Relaxed structures: P63/mmc Hf3Al3C5(0001) on R-3m TlBiTe2(0001)

7 cells of Hf3Al3C5(0001) on 4 of TlBiTe2(0001), with [1-540] along [1-210]; the film is strained by +3.4% and +3.4% in the plane and −1.8% along its normal. The learned potential PET-MAD placed the film on the substrate, for up to three pairs of terminations. DFT then relaxed up to 6 Å on each side of the interface, with the rest of the substrate held and the rest of the film rigid, and the same atoms of each slab alone.

The interface (21 Al, 12 Bi, 35 C, 21 Hf, 24 Te and 12 Tl atoms), relaxed in r2SCAN+rVV10:
125
Lattice="-9.063 0 0 4.5315 -7.8488 0 0 0 50.4" pbc="T T F"
Tl -2.272 -3.936 7.117
Tl -4.537 -0.011 7.117
Te -4.55 -5.24 8.982
Te 0.012 -5.229 8.992
Te -6.816 -1.315 8.982
Te -2.254 -1.305 8.992
Bi -2.292 -6.558 10.684
Bi -4.558 -2.633 10.684
Bi 2.251 -6.553 10.86
Bi -0.015 -2.629 10.86
Te -2.266 -3.924 12.555
Te 2.266 -3.924 12.555
Te -4.532 0 12.555
Te 0 0 12.555
Tl -4.532 -5.232 14.687
Tl 0 -5.232 14.687
Tl -6.797 -1.308 14.687
Tl -2.266 -1.308 14.687
Te -2.266 -6.541 16.82
Te 2.266 -6.541 16.82
Te -4.532 -2.616 16.82
Te 0 -2.616 16.82
Bi -2.266 -3.924 18.589
Bi 2.266 -3.924 18.589
Bi -4.532 0 18.589
Bi 0 0 18.589
Te -4.532 -5.232 20.358
Te 0 -5.232 20.358
Te -6.797 -1.308 20.358
Te -2.266 -1.308 20.358
Tl -2.266 -6.541 22.49
Tl 2.266 -6.541 22.49
Tl -4.532 -2.616 22.49
Tl 0 -2.616 22.49
Te -2.152 -3.639 24.596
Te 2.107 -3.779 24.725
Te -4.46 -0.034 24.66
Te -0.27 -0.306 25
Bi -4.497 -5.225 25.675
Bi -0.132 -5.246 26.163
Bi -6.596 -0.782 26.585
Bi -2.128 -1.034 27.36
Te 1.666 -6.165 28.688
Te -1.391 -3.694 28.719
Tl -4.345 -5.067 28.769
Tl -1.382 -6.777 28.908
Te 0.246 -0.567 28.965
Te -5.165 -2.035 29.155
Al -0.985 -3.683 31.423
Al -1.613 -7.064 31.546
Al 1.623 -5.961 31.451
Al -4.197 -4.854 31.496
Al -6.74 -2.55 31.459
Al -3.618 -1.47 31.491
Al -0.333 -0.343 31.505
C 0.989 -4.052 32.093
C 0.33 -7.444 32.217
C 3.549 -6.329 32.213
C -2.261 -5.188 32.229
C -1.661 -1.826 32.152
C -7.425 -0.717 32.233
C -4.841 -2.984 32.291
Hf 2.259 -7.813 33.709
Hf -3.554 -6.704 33.717
Hf -0.322 -5.574 33.703
Hf -6.123 -4.457 33.699
Hf -2.911 -3.34 33.703
Hf 0.345 -2.211 33.695
Hf -5.495 -1.1 33.732
C -1.607 -7.063 34.926
C 1.62 -5.946 34.914
C -4.205 -4.833 34.927
C -0.955 -3.702 34.907
C -6.801 -2.588 34.918
C -3.55 -1.463 34.931
C -0.32 -0.35 34.911
Hf 0.328 -7.443 36.281
Hf 3.566 -6.322 36.279
Hf -2.261 -5.204 36.28
Hf 0.979 -4.08 36.269
Hf -4.848 -2.963 36.284
Hf -1.614 -1.839 36.271
Hf -7.441 -0.719 36.283
C 2.272 -7.821 37.589
C -3.555 -6.7 37.589
C -0.318 -5.578 37.589
C -6.144 -4.457 37.589
C -2.907 -3.336 37.589
C 0.329 -2.215 37.589
C -5.497 -1.093 37.589
Hf -1.613 -7.074 38.855
Hf 1.623 -5.952 38.855
Hf -4.203 -4.831 38.855
Hf -0.966 -3.71 38.855
Hf -6.792 -2.589 38.855
Hf -3.556 -1.467 38.855
Hf -0.319 -0.346 38.855
C 0.328 -7.445 40.221
C 3.565 -6.324 40.221
C -2.261 -5.203 40.221
C 0.975 -4.081 40.221
C -4.851 -2.96 40.221
C -1.614 -1.839 40.221
C -7.44 -0.718 40.221
Al 2.271 -7.819 41.109
Al -3.556 -6.698 41.109
Al -0.319 -5.576 41.109
Al -6.145 -4.455 41.109
Al -2.908 -3.334 41.109
Al 0.329 -2.213 41.109
Al -5.498 -1.091 41.109
C 2.265 -7.819 43.068
C -3.561 -6.698 43.068
C -0.324 -5.577 43.068
C -6.15 -4.455 43.068
C -2.913 -3.334 43.068
C 0.323 -2.213 43.068
C -5.503 -1.092 43.068
Al 0.323 -7.445 43.247
Al 3.56 -6.324 43.247
Al -2.266 -5.203 43.247
Al 0.971 -4.082 43.247
Al -4.856 -2.96 43.247
Al -1.619 -1.839 43.247
Al -7.445 -0.718 43.247

The strained slab of P63/mmc Hf3Al3C5(0001) alone (21 Al, 35 C and 21 Hf atoms), relaxed in r2SCAN+rVV10:
77
Lattice="-9.063 0 0 4.5315 -7.8488 0 0 0 25.6" pbc="T T F"
Al -1.609 -7.043 6.956
Al 1.627 -5.922 6.956
Al -4.199 -4.8 6.956
Al -0.962 -3.679 6.956
Al -6.788 -2.558 6.956
Al -3.551 -1.437 6.956
Al -0.315 -0.315 6.956
C 0.332 -7.418 7.432
C 3.569 -6.297 7.432
C -2.257 -5.176 7.432
C 0.98 -4.054 7.432
C -4.847 -2.933 7.432
C -1.61 -1.812 7.432
C -7.436 -0.691 7.432
Hf 2.273 -7.786 9.132
Hf -3.553 -6.665 9.132
Hf -0.316 -5.543 9.132
Hf -6.142 -4.422 9.132
Hf -2.906 -3.301 9.132
Hf 0.331 -2.18 9.132
Hf -5.495 -1.058 9.132
C -1.607 -7.04 10.268
C 1.629 -5.919 10.268
C -4.197 -4.798 10.268
C -0.96 -3.676 10.268
C -6.786 -2.555 10.268
C -3.55 -1.434 10.268
C -0.313 -0.313 10.268
Hf 0.331 -7.412 11.641
Hf 3.568 -6.291 11.641
Hf -2.258 -5.17 11.641
Hf 0.978 -4.048 11.641
Hf -4.848 -2.927 11.641
Hf -1.611 -1.806 11.641
Hf -7.437 -0.685 11.641
C 2.282 -7.796 12.947
C -3.544 -6.675 12.947
C -0.307 -5.554 12.947
C -6.134 -4.433 12.947
C -2.897 -3.311 12.947
C 0.34 -2.19 12.947
C -5.486 -1.069 12.947
Hf -1.603 -7.049 14.214
Hf 1.634 -5.928 14.214
Hf -4.192 -4.807 14.214
Hf -0.956 -3.685 14.214
Hf -6.782 -2.564 14.214
Hf -3.545 -1.443 14.214
Hf -0.308 -0.322 14.214
C 0.338 -7.421 15.579
C 3.575 -6.3 15.579
C -2.251 -5.178 15.579
C 0.986 -4.057 15.579
C -4.84 -2.936 15.579
C -1.604 -1.815 15.579
C -7.43 -0.693 15.579
Al 2.281 -7.794 16.467
Al -3.545 -6.673 16.467
Al -0.308 -5.552 16.467
Al -6.135 -4.431 16.467
Al -2.898 -3.309 16.467
Al 0.339 -2.188 16.467
Al -5.487 -1.067 16.467
C 2.276 -7.795 18.427
C -3.55 -6.674 18.427
C -0.314 -5.552 18.427
C -6.14 -4.431 18.427
C -2.903 -3.31 18.427
C 0.334 -2.189 18.427
C -5.492 -1.067 18.427
Al 0.334 -7.421 18.605
Al 3.57 -6.3 18.605
Al -2.256 -5.178 18.605
Al 0.981 -4.057 18.605
Al -4.845 -2.936 18.605
Al -1.608 -1.815 18.605
Al -7.435 -0.693 18.605

The interface (21 Al, 12 Bi, 35 C, 21 Hf, 24 Te and 12 Tl atoms), relaxed in r2SCAN+rVV10:
125
Lattice="-9.063 0 0 4.5315 -7.8488 0 0 0 50.4" pbc="T T F"
Tl -2.272 -3.936 6.721
Tl -4.537 -0.011 6.721
Te -4.55 -5.24 8.586
Te 0.012 -5.229 8.597
Te -6.816 -1.315 8.586
Te -2.254 -1.305 8.597
Bi -2.292 -6.558 10.288
Bi -4.558 -2.633 10.288
Bi 2.251 -6.553 10.464
Bi -0.015 -2.629 10.464
Te -2.266 -3.924 12.16
Te 2.266 -3.924 12.16
Te -4.532 0 12.16
Te 0 0 12.16
Tl -4.532 -5.232 14.292
Tl 0 -5.232 14.292
Tl -6.797 -1.308 14.292
Tl -2.266 -1.308 14.292
Te -2.266 -6.541 16.424
Te 2.266 -6.541 16.424
Te -4.532 -2.616 16.424
Te 0 -2.616 16.424
Bi -2.266 -3.924 18.193
Bi 2.266 -3.924 18.193
Bi -4.532 0 18.193
Bi 0 0 18.193
Te -4.532 -5.232 19.963
Te 0 -5.232 19.963
Te -6.797 -1.308 19.963
Te -2.266 -1.308 19.963
Tl -2.266 -6.541 22.095
Tl 2.266 -6.541 22.095
Tl -4.532 -2.616 22.095
Tl 0 -2.616 22.095
Te 0.045 -7.838 24.207
Te -2.229 -3.905 24.209
Te 2.234 -3.948 24.157
Te -0.018 -0.027 24.172
Bi -4.484 -5.234 25.866
Bi -6.785 -1.325 25.9
Bi 0.031 -5.22 26.076
Bi -2.232 -1.297 26.085
Te -2.351 -6.583 27.676
Te -4.573 -2.673 27.719
Te 2.353 -6.502 27.772
Te 0.086 -2.579 27.76
Tl 0.079 -7.839 29.416
Tl -2.213 -3.969 29.585
Al -6.042 -3.346 32.045
Al 0.436 -1.109 32.041
Al -0.892 -7.832 32.149
Al 2.398 -6.7 32.068
Al -3.468 -5.61 32.114
Al -0.184 -4.47 32.12
C -1.512 -5.95 32.248
C 1.742 -4.846 32.246
C -4.099 -3.723 32.238
C -0.861 -2.604 32.243
Al -2.805 -2.212 32.162
C -6.695 -1.488 32.247
C -3.451 -0.342 32.249
C -4.745 -7.101 32.25
Al -4.754 -7.102 34.205
Al -1.518 -5.947 34.215
Al 1.738 -4.842 34.204
Al -4.114 -3.725 34.207
Al -0.857 -2.597 34.21
Al -6.706 -1.495 34.203
Al -3.454 -0.337 34.22
C -0.867 -7.833 35.067
C 2.373 -6.716 35.089
C -3.456 -5.595 35.079
C -0.215 -4.47 35.078
C -6.042 -3.353 35.09
C -2.81 -2.226 35.063
C 0.429 -1.113 35.094
Hf -2.822 -7.447 36.464
Hf 0.416 -6.319 36.472
Hf -5.41 -5.205 36.466
Hf -2.175 -4.08 36.472
Hf 1.062 -2.961 36.469
Hf -4.766 -1.84 36.467
Hf -1.526 -0.717 36.472
C -4.759 -7.08 37.725
C -1.523 -5.959 37.725
C 1.714 -4.838 37.725
C -4.112 -3.716 37.725
C -0.875 -2.595 37.725
C -6.701 -1.474 37.725
C -3.465 -0.352 37.725
Hf -0.875 -7.829 39.062
Hf 2.362 -6.708 39.062
Hf -3.464 -5.586 39.062
Hf -0.228 -4.465 39.062
Hf -6.054 -3.344 39.062
Hf -2.817 -2.223 39.062
Hf 0.42 -1.101 39.062
C -2.819 -7.455 40.413
C 0.418 -6.334 40.413
C -5.409 -5.213 40.413
C -2.172 -4.091 40.413
C 1.065 -2.97 40.413
C -4.761 -1.849 40.413
C -1.524 -0.728 40.413
Hf -4.761 -7.081 41.557
Hf -1.524 -5.96 41.557
Hf 1.712 -4.839 41.557
Hf -4.114 -3.718 41.557
Hf -0.877 -2.596 41.557
Hf -6.703 -1.475 41.557
Hf -3.466 -0.354 41.557
C -0.874 -7.825 43.305
C 2.363 -6.704 43.305
C -3.463 -5.582 43.305
C -0.227 -4.461 43.305
C -6.053 -3.34 43.305
C -2.816 -2.219 43.305
C 0.421 -1.097 43.305
Al -2.815 -7.451 43.699
Al 0.422 -6.33 43.699
Al -5.405 -5.209 43.699
Al -2.168 -4.088 43.699
Al 1.069 -2.966 43.699
Al -4.757 -1.845 43.699
Al -1.52 -0.724 43.699

The strained slab of P63/mmc Hf3Al3C5(0001) alone (21 Al, 35 C and 21 Hf atoms), relaxed in r2SCAN+rVV10:
77
Lattice="-9.063 0 0 4.5315 -7.8488 0 0 0 25.6" pbc="T T F"
Al -0.853 -7.831 6.983
Al 2.384 -6.71 6.983
Al -3.442 -5.588 6.983
Al -0.206 -4.467 6.983
Al -6.032 -3.346 6.983
Al -2.795 -2.225 6.983
Al 0.442 -1.103 6.983
C -4.744 -7.086 7.155
C -1.508 -5.966 7.155
C 1.729 -4.844 7.155
C -4.097 -3.723 7.155
C -0.86 -2.602 7.155
C -6.687 -1.48 7.155
C -3.449 -0.359 7.155
Al -4.747 -7.087 9.115
Al -1.51 -5.966 9.115
Al 1.727 -4.845 9.115
Al -4.1 -3.723 9.115
Al -0.863 -2.602 9.115
Al -6.689 -1.481 9.115
Al -3.452 -0.36 9.115
C -0.859 -7.84 10.002
C 2.378 -6.719 10.002
C -3.449 -5.597 10.002
C -0.212 -4.476 10.002
C -6.038 -3.355 10.002
C -2.801 -2.234 10.002
C 0.436 -1.112 10.002
Hf -2.817 -7.449 11.377
Hf 0.419 -6.328 11.377
Hf -5.407 -5.207 11.377
Hf -2.17 -4.085 11.377
Hf 1.067 -2.964 11.377
Hf -4.759 -1.843 11.377
Hf -1.523 -0.722 11.377
C -4.752 -7.085 12.639
C -1.516 -5.963 12.639
C 1.721 -4.842 12.639
C -4.105 -3.721 12.639
C -0.868 -2.6 12.639
C -6.694 -1.478 12.639
C -3.458 -0.357 12.639
Hf -0.868 -7.834 13.976
Hf 2.369 -6.712 13.976
Hf -3.457 -5.591 13.976
Hf -0.221 -4.47 13.976
Hf -6.047 -3.348 13.976
Hf -2.81 -2.227 13.976
Hf 0.427 -1.106 13.976
C -2.812 -7.46 15.327
C 0.425 -6.338 15.327
C -5.402 -5.217 15.327
C -2.165 -4.096 15.327
C 1.072 -2.975 15.327
C -4.754 -1.853 15.327
C -1.517 -0.732 15.327
Hf -4.754 -7.086 16.471
Hf -1.517 -5.965 16.471
Hf 1.72 -4.843 16.471
Hf -4.107 -3.722 16.471
Hf -0.87 -2.601 16.471
Hf -6.696 -1.48 16.471
Hf -3.459 -0.358 16.471
C -0.867 -7.83 18.219
C 2.37 -6.708 18.219
C -3.456 -5.587 18.219
C -0.219 -4.466 18.219
C -6.046 -3.345 18.219
C -2.809 -2.223 18.219
C 0.428 -1.102 18.219
Al -2.808 -7.456 18.613
Al 0.429 -6.335 18.613
Al -5.398 -5.214 18.613
Al -2.161 -4.093 18.613
Al 1.076 -2.971 18.613
Al -4.75 -1.85 18.613
Al -1.514 -0.729 18.613
